Relaxed structures: P63/mmc Hf3Al3C5(0001) on Fm-3m Pt(111)

3 cells of Hf3Al3C5(0001) on 4 of Pt(111), with [01-10] along [10-1]; the film is strained by −3.0% and −3.0% in the plane and +1.7% along its normal. The learned potential PET-MAD placed the film on the substrate, for up to three pairs of terminations. DFT then relaxed up to 6 Å on each side of the interface, with the rest of the substrate held and the rest of the film rigid, and the same atoms of each slab alone.

The interface (9 Al, 15 C, 9 Hf and 24 Pt atoms), relaxed in r2SCAN+rVV10:
57
Lattice="5.5655 0 0 -2.7828 4.8199 0 0 0 40.32" pbc="T T F"
Pt 1.393 0.808 7.223
Pt 4.176 0.808 7.223
Pt 0.002 3.218 7.223
Pt 2.785 3.218 7.223
Pt 0.001 1.607 9.514
Pt 2.784 1.607 9.514
Pt -1.39 4.017 9.514
Pt 1.392 4.017 9.514
Pt 0 0 11.766
Pt 2.783 0 11.766
Pt -1.391 2.41 11.766
Pt 1.391 2.41 11.766
Pt 1.37 0.817 14.012
Pt 4.148 0.814 14.011
Pt -0.022 3.223 13.997
Pt 2.762 3.222 14.011
Pt -0.027 1.629 16.274
Pt 2.757 1.617 16.304
Pt -1.409 4.02 16.272
Pt 1.352 4.021 16.272
Pt 5.542 0.005 18.518
Pt 2.747 0.004 18.674
Pt 1.379 2.426 18.666
Pt 4.161 2.402 18.675
Al 2.779 1.581 20.769
Al 0 3.191 20.773
Al 2.784 4.794 20.889
C 0.929 1.583 21.779
C 3.712 3.19 21.778
C 0.93 4.797 21.78
Hf 4.636 1.584 23.157
Hf 1.853 3.181 23.157
Hf -0.921 4.793 23.158
C 2.785 1.581 24.496
C 0.002 3.188 24.496
C 2.785 4.794 24.501
Hf 0.928 1.578 25.849
Hf 3.711 3.187 25.849
Hf 0.931 4.792 25.849
C 4.641 1.58 27.215
C 1.858 3.187 27.215
C -0.925 4.793 27.215
Hf 2.785 1.581 28.533
Hf 0.003 3.188 28.533
Hf 2.785 4.795 28.533
C 0.93 1.582 29.934
C 3.713 3.189 29.934
C 0.93 4.795 29.934
Al 4.641 1.584 30.864
Al 1.858 3.19 30.864
Al -0.925 4.797 30.864
C 4.639 1.58 32.819
C 1.856 3.186 32.819
C -0.927 4.793 32.819
Al 0.928 1.581 33.096
Al 3.711 3.187 33.096
Al 0.928 4.794 33.096

The strained slab of P63/mmc Hf3Al3C5(0001) alone (9 Al, 15 C and 9 Hf atoms), relaxed in r2SCAN+rVV10:
33
Lattice="5.5655 0 0 -2.7828 4.8199 0 0 0 25.6" pbc="T T F"
Al 2.799 1.563 6.686
Al 0.017 3.17 6.686
Al 2.799 4.777 6.686
C 0.944 1.563 7.443
C 3.727 3.169 7.442
C 0.944 4.776 7.444
Hf 4.655 1.564 8.981
Hf 1.872 3.171 8.981
Hf -0.91 4.778 8.981
C 2.8 1.564 10.252
C 0.017 3.171 10.252
C 2.8 4.778 10.252
Hf 0.945 1.564 11.627
Hf 3.727 3.171 11.627
Hf 0.944 4.777 11.627
C 4.656 1.566 12.979
C 1.873 3.172 12.979
C -0.91 4.779 12.979
Hf 2.8 1.567 14.297
Hf 0.017 3.174 14.297
Hf 2.8 4.78 14.297
C 0.945 1.568 15.697
C 3.728 3.174 15.697
C 0.945 4.781 15.697
Al 4.655 1.569 16.628
Al 1.873 3.176 16.628
Al -0.91 4.783 16.628
C 4.654 1.565 18.583
C 1.871 3.172 18.583
C -0.912 4.779 18.583
Al 0.943 1.566 18.86
Al 3.726 3.173 18.86
Al 0.943 4.779 18.86
